Relaxed crystal structures

TiNbMoN3 (R3), relaxed in r2SCAN:
{"group": "R3", "cell": {"a": 5.001, "c": 8.42}, "sites": [["Ti", "3a", 0, 0, 0], ["Nb", "3a", 0, 0, 0.3347], ["Mo", "3a", 0, 0, 0.6693], ["N", "9b", 0.3333, 0.0029, 0.1682]]}

TiVMoN3 (R3), relaxed in r2SCAN:
{"group": "R3", "cell": {"a": 4.872, "c": 8.18}, "sites": [["Ti", "3a", 0, 0, 0], ["V", "3a", 0, 0, 0.3313], ["Mo", "3a", 0, 0, 0.6651], ["N", "9b", 0.3296, -0.0012, 0.1653]]}

TiVMoN3 (R3), relaxed in PBEsol:
{"group": "R3", "cell": {"a": 4.842, "c": 8.136}, "sites": [["Ti", "3a", 0, 0, 0], ["V", "3a", 0, 0, 0.3314], ["Mo", "3a", 0, 0, 0.6655], ["N", "9b", 0.3293, -0.0018, 0.1655]]}

MoReSi3 (I4mm), relaxed in r2SCAN:
{"group": "I4mm", "cell": {"a": 3.11, "c": 13.688}, "sites": [["Si", "2a", 0, 0, 0], ["Si", "2a", 0, 0, 0.1992], ["Si", "2a", 0, 0, 0.7994], ["Mo", "2a", 0, 0, 0.3915], ["Re", "2a", 0, 0, 0.6085]]}

MoOsAlSi2 (I4mm), relaxed in r2SCAN:
{"group": "I4mm", "cell": {"a": 3.11, "c": 13.995}, "sites": [["Al", "2a", 0, 0, 0], ["Si", "2a", 0, 0, 0.2003], ["Si", "2a", 0, 0, 0.8001], ["Mo", "2a", 0, 0, 0.3849], ["Os", "2a", 0, 0, 0.6146]]}

ScMo2N3 (R32), relaxed in r2SCAN:
{"group": "R32", "cell": {"a": 5.024, "c": 8.469}, "sites": [["Sc", "3a", 0, 0, 0], ["Mo", "6c", 0, 0, 0.3326], ["N", "9e", 0.328, 0, 0.5]]}

TiNbMoN3 (R3c), relaxed in r2SCAN:
{"group": "R3c", "cell": {"a": 4.993, "c": 16.941}, "sites": [["Ti", "6a", 0, 0, 0], ["Nb", "6a", 0, 0, 0.1676], ["Mo", "6a", 0, 0, 0.3347], ["N", "18b", 0.3261, -0.006, 0.084]]}

NbN (P63/mmc), relaxed in r2SCAN:
{"group": "P6_3/mmc", "cell": {"a": 2.926, "c": 5.848}, "sites": [["Nb", "2a", 0, 0, 0], ["N", "2c", "1/3", "2/3", 0.25]]}

MgMo3N4 (P63mc), relaxed in PBEsol:
{"group": "P6_3mc", "cell": {"a": 5.79, "c": 5.471}, "sites": [["Mg", "2a", 0, 0, 0], ["Mo", "6c", 0.4841, 0.5159, 0.0133], ["N", "2b", "1/3", "2/3", 0.2924], ["N", "6c", 0.1712, 0.8288, 0.748]]}

HfNbMoN3 (R3), relaxed in r2SCAN:
{"group": "R3", "cell": {"a": 5.12, "c": 8.626}, "sites": [["Hf", "3a", 0, 0, 0], ["Nb", "3a", 0, 0, 0.3372], ["Mo", "3a", 0, 0, 0.6681], ["N", "9b", 0.3315, -0.0015, 0.1684]]}

TiMoN2 (Imm2), relaxed in r2SCAN:
{"group": "Imm2", "cell": {"a": 2.843, "b": 5.544, "c": 4.956}, "sites": [["Ti", "2a", 0, 0, 0], ["Mo", "2b", 0, 0.5, -0.0101], ["N", "4d", 0, 0.2472, 0.3283]]}

MoOsB2 (Imm2), relaxed in PBEsol:
{"group": "Imm2", "cell": {"a": 2.843, "b": 5.886, "c": 5.043}, "sites": [["Mo", "2a", 0, 0, 0], ["Os", "2b", 0, 0.5, -0.004], ["B", "4d", 0, 0.2429, 0.3284]]}

ScNb3Mo2N6 (P-6), relaxed in r2SCAN:
{"group": "P-6", "cell": {"a": 5.072, "c": 5.709}, "sites": [["Sc", "1a", 0, 0, 0], ["Mo", "1c", "1/3", "2/3", 0], ["Nb", "1e", "2/3", "1/3", 0], ["Mo", "1b", 0, 0, 0.5], ["Nb", "1d", "1/3", "2/3", 0.5], ["Nb", "1f", "2/3", "1/3", 0.5], ["N", "6l", 0.3361, -0.0004, 0.2564]]}

TiVMoN3 (P-6), relaxed in r2SCAN:
{"group": "P-6", "cell": {"a": 5.027, "c": 2.725}, "sites": [["Mo", "1a", 0, 0, 0], ["Ti", "1d", "1/3", "2/3", 0.5], ["V", "1f", "2/3", "1/3", 0.5], ["N", "3j", 0.3951, 0.0072, 0]]}

TiVMoN3 (P21/m), relaxed in r2SCAN:
{"group": "P2_1/m", "cell": {"a": 4.916, "b": 5.321, "c": 4.911, "beta": 120.11}, "sites": [["Ti", "2e", 0.3339, 0.25, 0], ["V", "2e", -0.0007, 0.25, 0.3324], ["Mo", "2e", 0.6671, 0.25, 0.6686], ["N", "2a", 0, 0, 0], ["N", "4f", 0.3251, 0.0003, 0.6619]]}

TiVMoN3 (P-62c), relaxed in r2SCAN:
{"group": "P-62c", "cell": {"a": 4.868, "c": 5.455}, "sites": [["V", "2b", 0, 0, 0.25], ["Ti", "2c", "1/3", "2/3", 0.25], ["Mo", "2d", "2/3", "1/3", 0.25], ["N", "6g", 0.326, 0, 0]]}
